Relaxed surfaces of NiMo3Ge4 (R3)

Miller indices refer to the conventional cell with roughly a = 7.0 Å, c = 8.4 Å. A slab's termination, or an adsorbate's site, needn't be the most stable one. Unless it was free, the lattice is the bulk crystal's, which may come from another functional.

A (10-11) slab (12 Ge, 9 Mo and 3 Ni atoms), relaxed in PBEsol with the first 8 atoms held:
24
Lattice="4.884 0 0 -0.0323 4.8838 0 0 0 27.8592" pbc="T T F"
Ni 0.628 0.632 12.174
Ge 1.545 3.16 12.221
Ge 3.15 0.673 13.108
Mo 4.116 3.037 13.291
Mo 1.706 4.128 14.586
Ge 0.652 1.549 14.702
Mo 3.01 1.726 15.685
Ge 4.075 4.102 15.667
Ge 1.53 2.932 7.36
Ni 0.601 0.566 7.722
Ge 3.127 0.722 8.072
Mo 4.05 3.111 8.421
Mo 1.747 4.153 9.687
Ge 0.682 1.65 9.855
Mo 3.044 1.743 10.813
Ge 4.097 4.151 10.775
Ni 0.585 0.641 17.027
Ge 1.509 3.116 17.092
Ge 3.075 0.574 17.961
Mo 4.081 2.949 18.23
Mo 1.583 4.036 19.475
Ge 0.704 1.508 19.721
Mo 3.077 1.97 20.252
Ge 3.95 4.373 20.626

A (11-20) slab (24 Ge, 18 Mo and 6 Ni atoms), relaxed in PBEsol with the first 18 atoms held:
48
Lattice="4.884 0 0 -0.1294 13.7675 0 0 0 24.9747" pbc="T T F"
Ge 3.182 1.634 10.755
Ge 3.117 8.518 10.755
Ge 0.684 3.383 11.257
Ge 0.62 10.267 11.257
Mo 3.042 4.205 11.824
Ge 1.545 6.2 11.83
Mo 2.977 11.089 11.824
Ge 1.48 13.083 11.83
Mo 4.116 6.872 12.672
Mo 4.052 13.756 12.672
Mo 1.771 1.676 12.811
Mo 1.706 8.56 12.811
Ge 4.14 2.425 13.59
Ni 0.628 4.385 13.59
Ge 4.075 9.309 13.59
Ni 0.563 11.269 13.59
Ge 3.15 5.076 14.22
Ge 3.085 11.96 14.22
Ge 3.622 5.298 7.551
Ge 0.626 0.402 7.825
Ge 0.405 7.668 7.816
Ge 1.671 9.881 8.289
Ge 1.677 2.761 8.383
Mo 2.844 7.595 8.44
Mo 3.074 0.619 8.526
Mo 4.12 3.399 9.158
Mo 4.049 10.312 9.203
Mo 1.697 5.143 9.336
Mo 1.758 12.108 9.38
Ge 4.092 5.864 10.122
Ge 4.162 12.702 10.107
Ni 0.653 0.989 10.245
Ni 0.571 7.806 10.239
Ge 0.71 13.674 14.567
Ge 0.653 6.696 14.673
Mo 2.982 7.654 15.132
Mo 3.154 0.776 15.441
Ge 1.412 9.677 15.469
Mo 4.287 3.344 15.991
Mo 3.89 10.021 16.196
Ge 1.843 2.804 16.346
Mo 1.759 12.115 16.272
Mo 2.057 5.393 16.443
Ni 0.547 0.885 16.578
Ni 0.6 7.788 16.751
Ge 4.175 12.582 16.986
Ge 4.469 5.678 17.176
Ge 3.082 7.918 17.704

A (01-12) slab (12 Ge, 9 Mo and 3 Ni atoms), relaxed in PBEsol with the first 8 atoms held:
24
Lattice="4.884 0 0 0 6.9298 0 0 0 24.1568" pbc="T T F"
Ge 4.075 3.465 10.732
Ge 1.513 1.76 11.065
Mo 4.084 0.919 11.737
Ge 0.62 5.799 11.69
Mo 2.977 5.231 12.512
Ni 0.563 3.465 12.692
Mo 1.674 0.78 13.425
Ge 3.085 2.836 13.383
Ge 2.062 4.102 7.387
Ge 3.878 6.697 7.54
Ge 0.72 2.019 8.253
Mo 4.465 4.335 8.342
Mo 3.13 1.744 9.047
Ni 0.573 6.832 9.428
Ge 3.057 6.267 9.939
Mo 1.686 4.213 9.974
Ge 4.024 6.879 14.151
Ge 1.455 5.173 14.437
Mo 3.982 4.377 15.283
Ge 0.419 2.199 15.361
Mo 2.81 1.773 15.858
Ni 0.57 6.768 15.966
Mo 1.919 3.996 16.584
Ge 3.052 6.327 16.866

A (3-1-21) slab (20 Ge, 15 Mo and 5 Ni atoms), relaxed in PBEsol with the first 8 atoms held:
40
Lattice="4.884 0 0 0.097 10.8914 0 0 0 24.0194" pbc="T T F"
Ge 4.172 3.169 11.67
Mo 3.139 8.569 11.721
Mo 4.213 5.771 11.766
Ge 3.182 0.455 11.917
Ge 0.781 9.529 11.997
Mo 1.803 4.127 12.171
Ni 0.66 1.311 12.293
Ge 1.642 6.676 12.35
Ge 4.381 5.374 7.255
Ge 1.72 8.711 7.428
Ge 0.665 0.892 7.497
Ge 3.061 2.646 7.475
Mo 4.193 7.944 7.613
Mo 3.132 10.862 7.632
Mo 1.938 6.183 7.796
Ni 0.628 3.456 8.165
Mo 3.101 4.205 9.53
Ge 4.347 9.645 9.541
Mo 4.169 1.412 9.589
Ge 0.742 5.193 9.825
Ge 3.226 6.983 9.76
Mo 1.921 10.61 9.805
Ge 1.625 2.281 10.14
Ni 0.808 7.785 10.071
Ge 4.311 7.598 13.872
Mo 3.055 2.019 14.011
Mo 4.18 10.178 13.959
Ge 3.206 4.891 14.091
Ge 0.685 3.073 14.196
Ge 1.556 0.081 14.438
Ni 0.701 5.676 14.425
Mo 1.94 8.401 14.481
Mo 3.016 6.55 15.979
Mo 4.052 3.623 16.133
Mo 1.999 2.084 16.276
Ni 0.754 9.89 16.324
Ge 4.368 1.02 16.423
Ge 0.561 7.23 16.53
Ge 3.253 9.374 16.495
Ge 1.586 4.58 16.709
